Relaxed structures from a DFT study of the gas-phase oxidative addition Pt(CH3)2 + HI → PtH(CH3)2I

They can include metastable forms and fragments. Learned potentials proposed many of the starting structures.

A free molecule (2 C, 7 H, 1 I and 1 Pt atoms, singlet), relaxed in ωB97X-D3(BJ):
11
pbc="F F F"
Pt -0.16 1.019 0.023
C -0.028 -0.285 -1.533
H 0.087 0.308 -2.455
H 0.777 -1.032 -1.487
H -1.002 -0.801 -1.542
C 0.15 -0.487 1.315
H -0.85 -0.846 1.602
H 0.745 -1.298 0.877
H 0.66 -0.052 2.186
H 1.315 0.848 -0.321
I -1.694 2.625 1.336

The reactants' complex (2 C, 7 H, 1 I and 1 Pt atoms, singlet), relaxed in ωB97X-D3(BJ):
11
pbc="F F F"
Pt -0.74 -0.365 -0.132
C 0.572 -0.779 -1.599
H 0.798 0.105 -2.219
H 0.112 -1.55 -2.25
H 1.52 -1.181 -1.204
C 0.519 0.987 0.629
H 0.729 0.712 1.676
H 1.464 1.038 0.07
H 0.028 1.974 0.601
I -2.669 0.066 1.634
H -2.332 -1.007 2.793
